Relaxed structures: In0.3125Ga0.6875Sb/In0.5Ga0.5Sb on In0.25Al0.75Sb(001)

Each layer is strained to the substrate's lattice, and an alloy is one quasirandom cell.

Bulk In0.5Ga0.5Sb, strained in its (001) plane (In0.5Ga0.5Sb), relaxed in r2SCAN+rVV10:
{"group": "C2", "cell": {"a": 12.51, "b": 12.51, "c": 12.756, "beta": 90.0}, "sites": [["Ga", "4c", 0.1206, 0.625, 0.8706], ["Ga", "4c", 0.1216, 0.625, 0.3792], ["Ga", "4c", 0.125, 0.379, 0.6203], ["Ga", "4c", 0.1251, 0.871, 0.6214], ["In", "4c", 0.1251, 0.8709, 0.129], ["In", "4c", 0.1252, 0.3791, 0.1287], ["In", "4c", 0.1288, 0.1251, 0.3786], ["In", "4c", 0.1296, 0.1249, 0.8712], ["Sb", "2a", 0, 0.2497, 0], ["Sb", "2a", 0, 0.7383, 0], ["Sb", "2b", 0, 0.2612, 0.5], ["Sb", "2b", 0, 0.7497, 0.5], ["Sb", "4c", 0.0053, 0.5057, 0.7415], ["Sb", "4c", 0.0061, 0.9942, 0.7416], ["Sb", "4c", 0.2385, 0.7503, 0.7502], ["Sb", "4c", 0.2439, 0.5058, 0.9908], ["Sb", "4c", 0.2446, 0.4943, 0.4921], ["Sb", "4c", 0.25, 0.2502, 0.733]]}

A superlattice of the two layers (27 Ga, 21 In and 48 Sb atoms), relaxed in r2SCAN:
96
Lattice="8.8459 0 0 0 8.8459 0 0 0 37.8218" pbc="T T T"
In 0.017 4.463 0.792
In 0.021 8.798 0.79
In 4.405 8.811 0.796
Ga 4.41 4.469 0.858
Sb 6.563 4.509 2.382
Sb 6.638 8.753 2.446
Sb 2.284 4.449 2.463
Sb 2.212 8.83 2.531
Ga 2.228 2.23 3.982
In 6.63 2.225 3.99
Ga 2.224 6.623 4.016
Ga 6.622 6.615 3.967
Sb 4.447 6.633 5.491
Sb 8.823 6.621 5.473
Sb 0.093 2.22 5.567
Sb 4.339 2.211 5.582
Ga 4.426 4.45 7.014
Ga 8.843 4.451 7.013
Ga 4.426 8.816 7.015
Ga 8.842 8.815 7.016
Sb 6.62 0.003 8.54
Sb 6.633 4.42 8.52
Sb 2.212 4.513 8.467
Sb 2.222 8.745 8.485
Ga 6.613 2.226 10.047
Ga 2.23 6.617 10.034
Ga 6.618 6.621 10.037
In 2.224 2.217 10.058
Sb 0.016 6.632 11.482
Sb 8.745 2.206 11.6
Sb 4.409 6.562 11.556
Sb 4.514 2.292 11.668
In 0.01 4.46 13.231
Ga 4.421 4.464 13.184
In 0.011 8.802 13.236
In 4.42 8.813 13.232
Sb 2.327 4.417 14.828
Sb 6.525 4.539 14.77
Sb 6.636 8.728 14.901
Sb 2.218 0.014 14.956
In 6.607 2.249 16.369
Ga 2.259 2.252 16.419
Ga 2.248 6.601 16.371
Ga 6.597 6.591 16.42
Sb 0.01 6.536 17.829
Sb 0.079 2.314 17.926
Sb 4.41 6.628 17.938
Sb 4.364 2.21 18.035
Ga 0.006 4.458 19.458
Ga 4.413 4.451 19.472
In 0.003 8.816 19.472
Ga 4.414 8.811 19.475
Sb 2.207 4.454 20.941
Sb 6.634 4.495 20.959
Sb 2.314 8.828 21.049
Sb 6.529 8.766 21.066
In 6.598 2.245 22.646
Ga 6.592 6.594 22.587
In 2.255 2.256 22.658
In 2.244 6.601 22.709
Sb 8.71 6.632 24.168
Sb 0 2.206 24.288
Sb 4.554 6.532 24.287
Sb 4.431 2.319 24.407
Ga 4.474 4.465 25.935
In 8.804 4.46 25.92
In 4.468 8.811 25.927
In 8.793 8.802 25.924
Sb 2.31 4.531 27.455
Sb 6.541 4.426 27.58
Sb 2.207 8.737 27.561
Sb 6.631 0.005 27.687
In 2.241 2.243 29.09
Ga 6.6 2.247 29.116
Ga 2.245 6.599 29.097
Ga 6.607 6.606 29.11
Sb 0.001 6.542 30.545
Sb 8.744 2.308 30.642
Sb 4.427 6.632 30.638
Sb 4.522 2.209 30.735
Ga 4.459 4.452 32.168
Ga 8.802 4.458 32.165
Ga 4.466 8.813 32.178
In 8.803 8.816 32.197
Sb 2.209 4.413 33.575
Sb 2.322 0.018 33.697
Sb 6.627 4.525 33.72
Sb 6.521 8.741 33.84
In 2.248 6.594 35.3
In 2.261 2.262 35.353
In 6.59 2.251 35.369
Ga 6.582 6.59 35.387
Sb 8.78 6.629 36.858
Sb 0.011 2.208 36.985
Sb 4.47 6.52 37
Sb 4.417 2.333 37.126
